Relaxed structures: F-43m CuCl(110) on Im-3 CoSb3(110)

6 cells of CuCl(110) on 2 of CoSb3(110), with [1-1-1] along [001]; the film is strained by −2.3% and −2.3% in the plane and +2.9% along its normal. The learned potential PET-MAD placed the film on the substrate, for up to three pairs of terminations. DFT then relaxed up to 6 Å on each side of the interface, with the rest of the substrate held and the rest of the film rigid, and the same atoms of each slab alone.

The interface (72 Cl, 32 Co, 72 Cu and 96 Sb atoms), relaxed in r2SCAN+rVV10:
272
Lattice="5.2073 7.3643 0 -10.4147 7.3643 0 0 0 61.44" pbc="T T F"
Co -6.56 7.431 6.707
Co 1.251 7.431 6.707
Sb -7.865 9.313 7.429
Sb -0.054 9.314 7.429
Sb -3.426 4.216 7.486
Sb -7.737 5.483 7.49
Sb 0.074 5.483 7.49
Sb -6.029 11.58 7.486
Sb -1.018 2.501 8.603
Sb -5.137 7.417 8.611
Sb 2.674 7.417 8.611
Sb -3.622 9.865 8.603
Sb -9.443 6.685 9.506
Sb -1.632 6.685 9.506
Co 1.281 1.845 9.596
Co -3.873 5.501 9.613
Co -1.322 9.21 9.596
Co -6.476 12.865 9.613
Sb -6.083 4.322 9.65
Sb 1.728 4.322 9.65
Sb -2.676 3.628 10.726
Sb -6.932 8.633 10.669
Sb 0.879 8.633 10.669
Sb -5.279 10.992 10.726
Sb -7.762 5.488 11.689
Sb 0.049 5.488 11.689
Sb 0.03 1.807 11.779
Sb -4.287 6.73 11.798
Sb 3.524 6.73 11.798
Sb -2.573 9.171 11.779
Co -1.302 3.682 12.812
Co -6.509 7.364 12.812
Co 1.302 7.364 12.812
Co -3.906 11.046 12.812
Sb -2.642 5.554 13.826
Sb -8.72 8.004 13.826
Sb -0.909 8.004 13.826
Sb -5.246 12.918 13.826
Sb -2.642 1.868 13.926
Sb -5.246 9.233 13.926
Sb 0.039 3.74 14.94
Sb -6.117 6.081 14.94
Sb 1.694 6.081 14.94
Sb -2.565 11.104 14.94
Sb -0.91 0.643 16.049
Co 1.302 1.841 16.001
Sb -4.298 3.039 15.954
Co -3.905 5.523 16.001
Co 3.906 5.523 16.001
Sb -3.513 8.007 16.049
Co -1.302 9.205 16.001
Sb -6.902 10.403 15.954
Sb -1.694 4.965 17.062
Sb -7.85 7.306 17.062
Sb -0.039 7.306 17.062
Sb -4.298 12.329 17.062
Sb -2.565 1.814 18.076
Sb -5.169 9.178 18.076
Sb 0.91 3.042 18.176
Sb -5.169 5.493 18.176
Sb 2.642 5.493 18.176
Sb -1.694 10.406 18.176
Co -1.302 3.682 19.19
Co -6.509 7.364 19.19
Co 1.302 7.364 19.19
Co -3.906 11.046 19.19
Sb -3.513 4.322 20.204
Sb -7.85 9.236 20.204
Sb -0.039 9.236 20.204
Sb -6.117 11.686 20.204
Sb -7.85 5.551 20.304
Sb -0.039 5.551 20.304
Sb -0.91 2.399 21.318
Sb -5.169 7.422 21.318
Sb 2.642 7.422 21.318
Sb -3.513 9.763 21.318
Sb -9.505 6.721 22.332
Sb -1.694 6.721 22.332
Co 1.302 1.841 22.379
Sb -6.117 4.325 22.426
Sb 1.694 4.325 22.426
Co -3.905 5.523 22.379
Co 3.906 5.523 22.379
Co -1.302 9.205 22.379
Sb -2.642 3.624 23.44
Sb -6.902 8.647 23.44
Sb 0.909 8.647 23.44
Sb -5.246 10.989 23.44
Sb -7.772 5.496 24.454
Sb 0.039 5.496 24.454
Sb 0.039 1.811 24.554
Sb -4.298 6.724 24.554
Sb 3.513 6.724 24.554
Sb -2.565 9.175 24.554
Co -1.302 3.682 25.568
Co -6.509 7.364 25.568
Co 1.302 7.364 25.568
Co -3.906 11.046 25.568
Sb -2.646 5.56 26.575
Sb -8.731 7.984 26.598
Sb -0.93 7.985 26.598
Sb -5.25 12.926 26.589
Sb -2.643 1.871 26.655
Sb -5.252 9.234 26.698
Sb 1.698 6.071 27.635
Sb 0.068 3.726 27.661
Sb -6.105 6.082 27.727
Sb -2.586 11.102 27.721
Sb 0.863 10.422 28.632
Sb -6.925 10.464 28.679
Sb -0.942 0.685 28.803
Co -3.888 5.502 28.765
Co 3.865 5.557 28.779
Co -9.102 9.201 28.776
Co -1.321 9.174 28.794
Sb -3.571 8.011 28.898
Sb -1.674 4.944 29.769
Sb 0.077 7.208 29.78
Sb -7.7 7.365 29.821
Sb -4.277 12.356 29.817
Sb 2.445 9.184 30.714
Sb 0.791 3.164 30.839
Sb 2.475 5.604 30.89
Sb -5.251 9.312 30.853
Sb -1.731 10.338 30.967
Sb -4.671 5.111 31.151
Cu -7.263 5.515 31.596
Co -1.443 3.571 31.799
Co -3.849 11.061 31.871
Cu -3.731 3.388 32.786
Cl -2.802 7.196 33.136
Cu 3.299 5.498 33.226
Cu -4.353 8.872 33.165
Cu -1.882 9.569 33.34
Cl -4.808 12.552 33.318
Cu 0.478 3.352 33.399
Cl 0.291 8.736 33.381
Cl -6.698 6.47 33.565
Cl -1.571 2.577 33.809
Cl -7.803 10.71 33.77
Cu -3.68 11.027 34.455
Cu -6.578 4.736 34.884
Cl -4.138 4.329 35.082
Cl -0.342 5.387 35.073
Cu -2.577 6.033 35.051
Cu 0.679 7.416 35.127
Cl 2.949 6.725 35.159
Cl -9.092 7.992 35.264
Cl -5.269 9.131 35.272
Cl -2.008 10.084 35.629
Cu -7.426 9.448 35.796
Cu -0.685 0.652 36.242
Cu -3.582 3.214 36.915
Cu 0.088 4.313 36.991
Cu 3.767 5.697 37.02
Cu -9.067 6.604 37.017
Cl -3.139 7.026 37.099
Cu -5.522 7.825 37.075
Cl -4.717 11.904 37.079
Cl -6.672 5.917 37.188
Cl 0.59 8.469 37.182
Cl -1.369 2.503 37.308
Cl 2.272 3.683 37.279
Cu -1.559 8.38 37.867
Cu -0.856 1.106 39.079
Cl -3.864 4.091 39.082
Cu -6.063 4.788 39.079
Cl -0.392 5.319 39.082
Cu -2.591 6.015 39.079
Cl 3.079 6.546 39.082
Cu 0.88 7.243 39.079
Cl -9.071 7.773 39.082
Cl -5.6 9.001 39.082
Cu -7.799 9.697 39.079
Cl -2.128 10.228 39.082
Cu -4.327 10.925 39.079
Cl -1.26 2.25 41.021
Cu -3.459 2.947 41.018
Cl 2.211 3.478 41.021
Cu 0.012 4.174 41.018
Cu 3.484 5.402 41.018
Cl -6.468 5.932 41.021
Cu -8.667 6.629 41.018
Cl -2.996 7.16 41.021
Cu -5.195 7.856 41.018
Cl 0.476 8.387 41.021
Cu -1.723 9.084 41.018
Cl -4.732 12.069 41.021
Cu -0.856 1.106 42.957
Cl -3.864 4.091 42.96
Cu -6.063 4.788 42.957
Cl -0.392 5.319 42.96
Cu -2.591 6.015 42.957
Cl 3.079 6.546 42.96
Cu 0.88 7.243 42.957
Cl -9.071 7.773 42.96
Cl -5.6 9.001 42.96
Cu -7.799 9.697 42.957
Cl -2.128 10.228 42.96
Cu -4.327 10.925 42.957
Cl -1.26 2.25 44.899
Cu -3.459 2.947 44.896
Cl 2.211 3.478 44.899
Cu 0.012 4.174 44.896
Cu 3.484 5.402 44.896
Cl -6.468 5.932 44.899
Cu -8.667 6.629 44.896
Cl -2.996 7.16 44.899
Cu -5.195 7.856 44.896
Cl 0.476 8.387 44.899
Cu -1.723 9.084 44.896
Cl -4.732 12.069 44.899
Cu -0.856 1.106 46.835
Cl -3.864 4.091 46.838
Cu -6.063 4.788 46.835
Cl -0.392 5.319 46.838
Cu -2.591 6.015 46.835
Cl 3.079 6.546 46.838
Cu 0.88 7.243 46.835
Cl -9.071 7.773 46.838
Cl -5.6 9.001 46.838
Cu -7.799 9.697 46.835
Cl -2.128 10.228 46.838
Cu -4.327 10.925 46.835
Cl -1.26 2.25 48.777
Cu -3.459 2.947 48.774
Cl 2.211 3.478 48.777
Cu 0.012 4.174 48.774
Cu 3.484 5.402 48.774
Cl -6.468 5.932 48.777
Cu -8.667 6.629 48.774
Cl -2.996 7.16 48.777
Cu -5.195 7.856 48.774
Cl 0.476 8.387 48.777
Cu -1.723 9.084 48.774
Cl -4.732 12.069 48.777
Cl -3.941 4.303 50.519
Cl -0.469 5.53 50.519
Cl 3.002 6.758 50.519
Cl -9.148 7.985 50.519
Cl -5.677 9.212 50.519
Cl -2.205 10.44 50.519
Cu -0.879 1.188 51.101
Cu -6.086 4.87 51.101
Cu -2.615 6.097 51.101
Cu 0.857 7.325 51.101
Cu -7.822 9.78 51.101
Cu -4.351 11.007 51.101
Cl -1.467 2.755 52.569
Cl 2.004 3.983 52.569
Cl -6.675 6.437 52.569
Cl -3.203 7.665 52.569
Cl 0.269 8.892 52.569
Cl -4.939 12.574 52.569
Cu -3.76 3.708 52.683
Cu -0.288 4.935 52.683
Cu 3.183 6.162 52.683
Cu -8.967 7.39 52.683
Cu -5.496 8.617 52.683
Cu -2.024 9.845 52.683
Cu -0.801 0.897 53.674
Cu -6.008 4.579 53.674
Cu -2.537 5.806 53.674
Cu 0.935 7.034 53.674
Cu -7.744 9.488 53.674
Cu -4.273 10.716 53.674
Cl -4.01 4.444 54.766
Cl -0.538 5.671 54.766
Cl 2.933 6.899 54.766
Cl -9.217 8.126 54.766
Cl -5.745 9.354 54.766
Cl -2.274 10.581 54.766

The strained slab of F-43m CuCl(110) alone (72 Cl and 72 Cu atoms), relaxed in r2SCAN+rVV10:
144
Lattice="5.2073 7.3643 0 -10.4147 7.3643 0 0 0 35.84" pbc="T T F"
Cl -1.392 2.638 7.079
Cl 2.078 3.869 7.08
Cl -6.6 6.319 7.08
Cl -3.129 7.551 7.08
Cl 0.343 8.777 7.078
Cl -4.862 12.454 7.079
Cu -3.395 2.784 8.178
Cu 0.075 4.011 8.178
Cu 3.552 5.237 8.179
Cu -8.603 6.464 8.178
Cu -5.133 7.692 8.179
Cu -1.658 8.92 8.18
Cu -1.146 1.943 9.177
Cu -6.355 5.624 9.178
Cu -2.883 6.852 9.176
Cu 0.591 8.08 9.176
Cu -8.09 10.535 9.176
Cu -4.616 11.761 9.178
Cl -4.054 4.636 9.275
Cl -0.583 5.864 9.274
Cl 2.89 7.09 9.274
Cl -9.261 8.318 9.273
Cl -5.79 9.545 9.276
Cl -2.318 10.773 9.277
Cu -3.501 3.057 10.758
Cu -0.031 4.288 10.761
Cu 3.439 5.512 10.76
Cu -8.71 6.741 10.76
Cu -5.238 7.967 10.76
Cu -1.766 9.195 10.762
Cl -1.339 2.468 11.345
Cl 2.131 3.695 11.345
Cl -6.548 6.15 11.346
Cl -3.075 7.377 11.345
Cl 0.397 8.604 11.345
Cl -4.812 12.288 11.346
Cu -0.859 1.104 13.075
Cl -3.867 4.089 13.078
Cu -6.066 4.786 13.075
Cl -0.396 5.317 13.078
Cu -2.595 6.013 13.075
Cl 3.076 6.544 13.078
Cu 0.877 7.241 13.075
Cl -9.075 7.771 13.078
Cl -5.603 8.999 13.078
Cu -7.802 9.696 13.075
Cl -2.131 10.226 13.078
Cu -4.33 10.923 13.075
Cl -1.264 2.248 15.017
Cu -3.463 2.945 15.014
Cl 2.208 3.476 15.017
Cu 0.009 4.172 15.014
Cu 3.481 5.4 15.014
Cl -6.471 5.931 15.017
Cu -8.67 6.627 15.014
Cl -2.999 7.158 15.017
Cu -5.198 7.855 15.014
Cl 0.472 8.385 15.017
Cu -1.727 9.082 15.014
Cl -4.735 12.067 15.017
Cu -0.859 1.104 16.953
Cl -3.867 4.089 16.956
Cu -6.066 4.786 16.953
Cl -0.396 5.317 16.956
Cu -2.595 6.013 16.953
Cl 3.076 6.544 16.956
Cu 0.877 7.241 16.953
Cl -9.075 7.771 16.956
Cl -5.603 8.999 16.956
Cu -7.802 9.696 16.953
Cl -2.131 10.226 16.956
Cu -4.33 10.923 16.953
Cl -1.264 2.248 18.895
Cu -3.463 2.945 18.892
Cl 2.208 3.476 18.895
Cu 0.009 4.172 18.892
Cu 3.481 5.4 18.892
Cl -6.471 5.931 18.895
Cu -8.67 6.627 18.892
Cl -2.999 7.158 18.895
Cu -5.198 7.855 18.892
Cl 0.472 8.385 18.895
Cu -1.727 9.082 18.892
Cl -4.735 12.067 18.895
Cu -0.859 1.104 20.831
Cl -3.867 4.089 20.834
Cu -6.066 4.786 20.831
Cl -0.396 5.317 20.834
Cu -2.595 6.013 20.831
Cl 3.076 6.544 20.834
Cu 0.877 7.241 20.831
Cl -9.075 7.771 20.834
Cl -5.603 8.999 20.834
Cu -7.802 9.696 20.831
Cl -2.131 10.226 20.834
Cu -4.33 10.923 20.831
Cl -1.264 2.248 22.773
Cu -3.463 2.945 22.77
Cl 2.208 3.476 22.773
Cu 0.009 4.172 22.77
Cu 3.481 5.4 22.77
Cl -6.471 5.931 22.773
Cu -8.67 6.627 22.77
Cl -2.999 7.158 22.773
Cu -5.198 7.855 22.77
Cl 0.472 8.385 22.773
Cu -1.727 9.082 22.77
Cl -4.735 12.067 22.773
Cl -3.944 4.301 24.515
Cl -0.473 5.528 24.515
Cl 2.999 6.756 24.515
Cl -9.152 7.983 24.515
Cl -5.68 9.21 24.515
Cl -2.209 10.438 24.515
Cu -0.882 1.186 25.097
Cu -6.09 4.868 25.097
Cu -2.618 6.096 25.097
Cu 0.853 7.323 25.097
Cu -7.825 9.778 25.097
Cu -4.354 11.005 25.097
Cl -1.471 2.753 26.565
Cl 2.001 3.981 26.565
Cl -6.678 6.435 26.565
Cl -3.207 7.663 26.565
Cl 0.265 8.89 26.565
Cl -4.942 12.572 26.565
Cu -3.764 3.706 26.679
Cu -0.292 4.933 26.679
Cu 3.18 6.161 26.679
Cu -8.971 7.388 26.679
Cu -5.499 8.615 26.679
Cu -2.028 9.843 26.679
Cu -0.804 0.895 27.671
Cu -6.012 4.577 27.671
Cu -2.54 5.805 27.671
Cu 0.931 7.032 27.671
Cu -7.748 9.487 27.671
Cu -4.276 10.714 27.671
Cl -4.013 4.442 28.762
Cl -0.541 5.67 28.762
Cl 2.93 6.897 28.762
Cl -9.22 8.124 28.762
Cl -5.749 9.352 28.762
Cl -2.277 10.579 28.762

The interface (72 Cl, 32 Co, 72 Cu and 96 Sb atoms), relaxed in r2SCAN+rVV10:
272
Lattice="5.2073 7.3643 0 -10.4147 7.3643 0 0 0 61.44" pbc="T T F"
Co -3.97 5.29 6.53
Co -6.573 12.654 6.53
Sb 1.929 3.842 6.671
Sb -0.675 11.207 6.671
Sb -6.895 8.654 7.368
Sb 0.916 8.654 7.368
Sb -2.613 3.575 7.462
Sb -5.217 10.94 7.462
Sb -0.001 1.815 8.4
Sb -4.342 6.766 8.4
Sb 3.469 6.766 8.4
Sb -2.604 9.18 8.4
Sb 0.364 5.242 8.591
Sb -2.24 12.606 8.591
Co -6.525 7.354 9.51
Co 1.286 7.354 9.51
Co -1.289 3.678 9.557
Co -3.893 11.042 9.557
Sb -2.658 5.577 10.485
Sb -8.759 8.014 10.466
Sb -0.948 8.014 10.466
Sb -5.261 12.942 10.485
Sb -5.23 9.214 10.603
Sb 2.581 9.214 10.603
Sb 0.037 3.739 11.665
Sb -6.12 6.09 11.655
Sb 1.691 6.09 11.655
Sb -2.566 11.104 11.665
Sb -4.298 3.039 12.64
Sb -6.902 10.403 12.64
Sb -0.91 0.643 12.735
Co 1.302 1.841 12.687
Co -3.905 5.523 12.687
Co 3.906 5.523 12.687
Sb -3.513 8.007 12.735
Co -1.302 9.205 12.687
Sb -1.694 4.965 13.748
Sb -7.85 7.306 13.748
Sb -0.039 7.306 13.748
Sb -4.298 12.329 13.748
Sb -2.565 1.814 14.762
Sb -5.169 9.178 14.762
Sb 0.91 3.042 14.862
Sb -5.169 5.493 14.862
Sb 2.642 5.493 14.862
Sb -1.694 10.406 14.862
Co -1.302 3.682 15.876
Co -6.509 7.364 15.876
Co 1.302 7.364 15.876
Co -3.906 11.046 15.876
Sb -3.513 4.322 16.89
Sb -7.85 9.236 16.89
Sb -0.039 9.236 16.89
Sb -6.117 11.686 16.89
Sb -7.85 5.551 16.99
Sb -0.039 5.551 16.99
Sb -0.91 2.399 18.004
Sb -5.169 7.422 18.004
Sb 2.642 7.422 18.004
Sb -3.513 9.763 18.004
Sb -9.505 6.721 19.018
Sb -1.694 6.721 19.018
Co 1.302 1.841 19.065
Sb -6.117 4.325 19.112
Sb 1.694 4.325 19.112
Co -3.905 5.523 19.065
Co 3.906 5.523 19.065
Co -1.302 9.205 19.065
Sb -2.642 3.624 20.126
Sb -6.902 8.647 20.126
Sb 0.909 8.647 20.126
Sb -5.246 10.989 20.126
Sb -7.772 5.496 21.14
Sb 0.039 5.496 21.14
Sb 0.039 1.811 21.24
Sb -4.298 6.724 21.24
Sb 3.513 6.724 21.24
Sb -2.565 9.175 21.24
Co -1.302 3.682 22.254
Co -6.509 7.364 22.254
Co 1.302 7.364 22.254
Co -3.906 11.046 22.254
Sb -2.642 5.554 23.268
Sb -8.72 8.004 23.268
Sb -0.909 8.004 23.268
Sb -5.246 12.918 23.268
Sb -2.642 1.868 23.368
Sb -5.246 9.233 23.368
Sb 0.039 3.74 24.382
Sb -6.117 6.081 24.382
Sb 1.694 6.081 24.382
Sb -2.565 11.104 24.382
Co 1.302 1.841 25.443
Sb -4.298 3.039 25.395
Co -3.905 5.523 25.443
Co 3.906 5.523 25.443
Co -1.302 9.205 25.443
Sb -6.902 10.403 25.395
Sb -0.91 0.643 25.49
Sb -3.513 8.007 25.49
Sb -1.688 4.96 26.469
Sb -7.844 7.305 26.486
Sb -0.026 7.299 26.498
Sb -4.29 12.317 26.454
Sb -5.182 9.19 27.525
Sb 2.609 9.177 27.491
Sb 0.915 3.052 27.597
Sb 2.684 5.461 27.649
Sb -5.119 5.478 27.709
Sb -1.65 10.386 27.651
Co -1.309 3.647 28.548
Co 1.331 7.348 28.642
Co -3.903 11.068 28.6
Co -6.537 7.382 28.654
Sb -8.159 5.77 29.477
Sb -0.309 5.714 29.574
Sb -3.493 4.217 29.745
Sb -0.046 9.179 29.74
Sb -7.802 9.308 29.686
Sb -6.098 11.701 29.723
Sb -0.845 2.44 30.613
Sb 2.752 7.426 30.737
Sb -3.5 9.834 30.73
Sb -2.429 6.858 30.905
Sb -5.523 7.732 31.014
Sb -4.745 14.327 31.418
Co 1.258 1.89 31.678
Co -1.468 8.974 31.711
Cu -6.825 9.482 32.447
Cu -3.166 10.413 33.128
Cu 2.486 7.258 33.224
Cl -7.245 5.183 33.32
Cl 0.023 8.383 33.326
Cu -1.85 7.089 33.41
Cu -5.712 13.281 33.536
Cl 1.582 2.828 33.608
Cl -5.454 11.032 33.594
Cu 0.194 0.926 33.751
Cl -1.876 1.976 33.921
Cl -3.972 6.798 34.046
Cu -5.362 5.043 34.488
Cl -1.082 5.227 34.859
Cl 2.404 5.946 35.09
Cl -2.673 9.729 35.346
Cu -7.47 6.144 35.372
Cl -6.62 8.296 35.39
Cl -9.791 6.929 35.507
Cu -0.458 8.929 35.47
Cl -4.326 3.472 35.662
Cu -1.785 3.282 35.884
Cu -4.397 8.256 35.915
Cu 0.659 4.463 36.047
Cu -5.266 4.926 37.136
Cu -1.453 5.555 37.079
Cu 1.83 6.86 37.05
Cu 0.177 1.041 37.159
Cu -6.251 9.566 37.156
Cu -3.795 10.483 37.164
Cl -5.672 11.704 37.259
Cl -2.05 1.603 37.413
Cl 1.508 2.91 37.354
Cl -3.664 6.569 37.423
Cl -0.312 7.747 37.378
Cl -2.232 12.578 37.455
Cu -2.502 2.908 39.228
Cl -4.702 3.605 39.231
Cu 0.969 4.135 39.228
Cl -1.23 4.832 39.231
Cl 2.242 6.059 39.231
Cu -7.71 6.59 39.228
Cl -9.909 7.287 39.231
Cu -4.238 7.818 39.228
Cl -6.437 8.514 39.231
Cu -0.767 9.045 39.228
Cl -2.966 9.742 39.231
Cu -5.974 12.727 39.228
Cu 0.101 1.067 41.167
Cl -2.098 1.764 41.17
Cl 1.374 2.991 41.17
Cu -5.106 4.749 41.167
Cl -7.305 5.446 41.17
Cu -1.634 5.976 41.167
Cl -3.834 6.673 41.17
Cu 1.837 7.204 41.167
Cl -0.362 7.901 41.17
Cu -6.842 9.659 41.167
Cu -3.37 10.886 41.167
Cl -5.569 11.583 41.17
Cu -2.502 2.908 43.106
Cl -4.702 3.605 43.109
Cu 0.969 4.135 43.106
Cl -1.23 4.832 43.109
Cl 2.242 6.059 43.109
Cu -7.71 6.59 43.106
Cl -9.909 7.287 43.109
Cu -4.238 7.818 43.106
Cl -6.437 8.514 43.109
Cu -0.767 9.045 43.106
Cl -2.966 9.742 43.109
Cu -5.974 12.727 43.106
Cu 0.101 1.067 45.045
Cl -2.098 1.764 45.048
Cl 1.374 2.991 45.048
Cu -5.106 4.749 45.045
Cl -7.305 5.446 45.048
Cu -1.634 5.976 45.045
Cl -3.834 6.673 45.048
Cu 1.837 7.204 45.045
Cl -0.362 7.901 45.048
Cu -6.842 9.659 45.045
Cu -3.37 10.886 45.045
Cl -5.569 11.583 45.048
Cu -2.502 2.908 46.984
Cl -4.702 3.605 46.987
Cu 0.969 4.135 46.984
Cl -1.23 4.832 46.987
Cl 2.242 6.059 46.987
Cu -7.71 6.59 46.984
Cl -9.909 7.287 46.987
Cu -4.238 7.818 46.984
Cl -6.437 8.514 46.987
Cu -0.767 9.045 46.984
Cl -2.966 9.742 46.987
Cu -5.974 12.727 46.984
Cu 0.101 1.067 48.923
Cl -2.098 1.764 48.926
Cl 1.374 2.991 48.926
Cu -5.106 4.749 48.923
Cl -7.305 5.446 48.926
Cu -1.634 5.976 48.923
Cl -3.834 6.673 48.926
Cu 1.837 7.204 48.923
Cl -0.362 7.901 48.926
Cu -6.842 9.659 48.923
Cu -3.37 10.886 48.923
Cl -5.569 11.583 48.926
Cl -4.624 3.393 50.667
Cl -1.153 4.62 50.667
Cl 2.319 5.848 50.667
Cl -9.832 7.075 50.667
Cl -6.36 8.303 50.667
Cl -2.888 9.53 50.667
Cu -2.479 2.826 51.25
Cu 0.993 4.053 51.25
Cu -7.686 6.508 51.25
Cu -4.215 7.735 51.25
Cu -0.743 8.963 51.25
Cu -5.951 12.645 51.25
Cl 1.581 2.486 52.718
Cl -3.627 6.168 52.718
Cl -0.155 7.396 52.718
Cl 3.317 8.623 52.718
Cl -5.362 11.078 52.718
Cl -1.891 12.305 52.718
Cu -4.805 3.988 52.831
Cu -1.334 5.216 52.831
Cu 2.138 6.443 52.831
Cu -10.013 7.67 52.831
Cu -6.541 8.898 52.831
Cu -3.07 10.125 52.831
Cu -2.557 3.117 53.823
Cu 0.915 4.344 53.823
Cu -7.764 6.799 53.823
Cu -4.293 8.027 53.823
Cu -0.821 9.254 53.823
Cu -6.028 12.936 53.823
Cl -4.556 3.252 54.914
Cl -1.084 4.479 54.914
Cl 2.388 5.707 54.914
Cl -9.763 6.934 54.914
Cl -6.291 8.161 54.914
Cl -2.82 9.389 54.914
